Relaxed crystal structures

Rb3Cr2Se4 (C2/c), relaxed in r2SCAN+rVV10:
{"group": "C2/c", "cell": {"a": 14.564, "b": 10.947, "c": 7.126, "beta": 95.59}, "sites": [["Rb", "4e", 0, 0.0952, 0.25], ["Rb", "8f", 0.1197, 0.3651, 0.5431], ["Cr", "8f", 0.2101, 0.1244, 0.9324], ["Se", "8f", 0.1265, 0.308, 0.0276], ["Se", "8f", 0.1754, 0.0615, 0.6046]]}

Rb2PtCr2Se4 (Fmmm), relaxed in r2SCAN+rVV10:
{"group": "Fmmm", "cell": {"a": 6.151, "b": 11.071, "c": 14.093}, "sites": [["Rb", "8i", 0, 0, 0.3403], ["Pt", "4a", 0, 0, 0], ["Cr", "8e", 0.25, 0.25, 0], ["Se", "16m", 0, 0.161, 0.1221]]}

Rb2ZnCr2Se4 (P42/nnm), relaxed in r2SCAN+rVV10:
{"group": "P4_2/nnm", "origin": 1, "cell": {"a": 5.99, "c": 13.429}, "sites": [["Rb", "4f", 0.75, 0.75, 0.75], ["Zn", "2a", 0, 0, 0], ["Cr", "4c", 0, 0.5, 0], ["Se", "8m", 0.243, 0.243, 0.1015]]}

Rb2NiCr2Te4 (Fmmm), relaxed in r2SCAN+rVV10:
{"group": "Fmmm", "cell": {"a": 6.557, "b": 11.638, "c": 14.711}, "sites": [["Rb", "8i", 0, 0, 0.3479], ["Ni", "4a", 0, 0, 0], ["Cr", "8e", 0.25, 0.25, 0], ["Te", "16m", 0, 0.1526, 0.123]]}

Rb2PdCr2Te4 (Fmmm), relaxed in r2SCAN+rVV10:
{"group": "Fmmm", "cell": {"a": 6.47, "b": 12.048, "c": 14.613}, "sites": [["Rb", "8i", 0, 0, 0.3488], ["Pd", "4a", 0, 0, 0], ["Cr", "8e", 0.25, 0.25, 0], ["Te", "16m", 0, 0.1571, 0.127]]}

Rb2Cr2Te2S (P2/m), relaxed in r2SCAN+rVV10:
{"group": "P2/m", "cell": {"a": 6.854, "b": 6.693, "c": 9.34, "beta": 106.55}, "sites": [["Rb", "2m", 0.1882, 0, 0.3572], ["Rb", "2n", 0.3035, 0.5, 0.6434], ["Cr", "4o", 0.2623, 0.2406, 0.0076], ["Te", "2m", 0.3642, 0, 0.7845], ["Te", "2n", 0.1462, 0.5, 0.2162], ["S", "1a", 0, 0, 0], ["S", "1e", 0.5, 0.5, 0]]}

Rb2Cr2Se2S (C2/m), relaxed in r2SCAN+rVV10:
{"group": "C2/m", "cell": {"a": 6.935, "b": 6.329, "c": 8.812, "beta": 106.98}, "sites": [["Rb", "4i", 0.2031, 0, 0.3657], ["Cr", "4e", 0.25, 0.25, 0], ["Se", "4i", 0.3343, 0, 0.7869], ["S", "2a", 0, 0, 0]]}

Rb2PtCr2Te4 (Fmmm), relaxed in r2SCAN+rVV10:
{"group": "Fmmm", "cell": {"a": 6.433, "b": 12.195, "c": 14.449}, "sites": [["Rb", "8i", 0, 0, 0.3525], ["Pt", "4a", 0, 0, 0], ["Cr", "8e", 0.25, 0.25, 0], ["Te", "16m", 0, 0.1556, 0.1278]]}

Rb2PdCr2Se4 (Fmmm), relaxed in r2SCAN+rVV10:
{"group": "Fmmm", "cell": {"a": 6.136, "b": 11.073, "c": 14.183}, "sites": [["Rb", "8i", 0, 0, 0.3376], ["Pd", "4a", 0, 0, 0], ["Cr", "8e", 0.25, 0.25, 0], ["Se", "16m", 0, 0.1612, 0.1212]]}

Rb2PdCr2Te2Se2 (Fmm2), relaxed in r2SCAN+rVV10:
{"group": "Fmm2", "cell": {"a": 6.312, "b": 11.538, "c": 14.413}, "sites": [["Rb", "4a", 0, 0, 0.668], ["Rb", "4a", 0, 0, 0.3517], ["Pd", "4a", 0, 0, -0.0061], ["Cr", "8b", 0.25, 0.25, -0.0081], ["Te", "8c", 0, 0.1575, 0.1246], ["Se", "8c", 0, 0.1615, 0.8762]]}

Rb2CrTe2 (Cmce), relaxed in r2SCAN+rVV10:
{"group": "Cmce", "cell": {"a": 7.907, "b": 11.806, "c": 7.532}, "sites": [["Rb", "8f", 0, 0.1734, 0.3915], ["Cr", "4a", 0, 0, 0], ["Te", "8e", 0.25, 0.4275, 0.25]]}

Rb6NiPd2Cr6Te12 (Fmmm), relaxed in r2SCAN+rVV10:
{"group": "Fmmm", "cell": {"a": 6.499, "b": 11.902, "c": 43.984}, "sites": [["Rb", "8i", 0, 0, 0.1161], ["Rb", "8i", 0, 0, 0.2171], ["Rb", "8i", 0, 0, 0.4495], ["Ni", "4a", 0, 0, 0], ["Pd", "8i", 0, 0, 0.3335], ["Cr", "8e", 0.25, 0.25, 0], ["Cr", "16j", 0.25, 0.25, 0.3334], ["Te", "16m", 0, 0.1505, 0.0409], ["Te", "16m", 0, 0.158, 0.2911], ["Te", "16m", 0, 0.1583, 0.3758]]}

Rb2PdCr2Te4 (Fmmm), relaxed in HSEsol:
{"group": "Fmmm", "cell": {"a": 6.506, "b": 11.96, "c": 14.865}, "sites": [["Rb", "8i", 0, 0, 0.3439], ["Pd", "4a", 0, 0, 0], ["Cr", "8e", 0.25, 0.25, 0], ["Te", "16m", 0, 0.1561, 0.1233]]}

Rb2PdCr2Te4 (P42/nnm), relaxed in r2SCAN+rVV10:
{"group": "P4_2/nnm", "origin": 1, "cell": {"a": 6.153, "c": 14.549}, "sites": [["Rb", "4f", 0.75, 0.75, 0.75], ["Pd", "2a", 0, 0, 0], ["Cr", "4c", 0, 0.5, 0], ["Te", "8m", 0.2562, 0.2562, 0.1045]]}

Rb2PdCr2Te4 (Fddd), relaxed in r2SCAN+rVV10:
{"group": "Fddd", "origin": 1, "cell": {"a": 6.3, "b": 12.35, "c": 30.114}, "sites": [["Rb", "16g", 0, 0, 0.4211], ["Pd", "8a", 0, 0, 0], ["Cr", "16g", 0, 0, 0.2494], ["Te", "32h", -0.0038, 0.1539, 0.0614]]}

Rb2PdCr2Te4 (Pm), relaxed in r2SCAN+rVV10:
{"group": "Pm", "cell": {"a": 7.575, "b": 4.069, "c": 8.746, "beta": 105.27}, "sites": [["Rb", "1a", 0.167, 0, 0.5], ["Rb", "1b", 0.6524, 0.5, 0.4717], ["Pd", "1a", 0.6921, 0, 0.1221], ["Cr", "1a", -0.0207, 0, -0.0266], ["Cr", "1b", 0.4403, 0.5, -0.0378], ["Te", "1a", 0.3523, 0, 0.1528], ["Te", "1b", 0.9255, 0.5, 0.1884], ["Te", "1a", 0.579, 0, 0.8002], ["Te", "1b", 0.0716, 0.5, 0.7987]]}
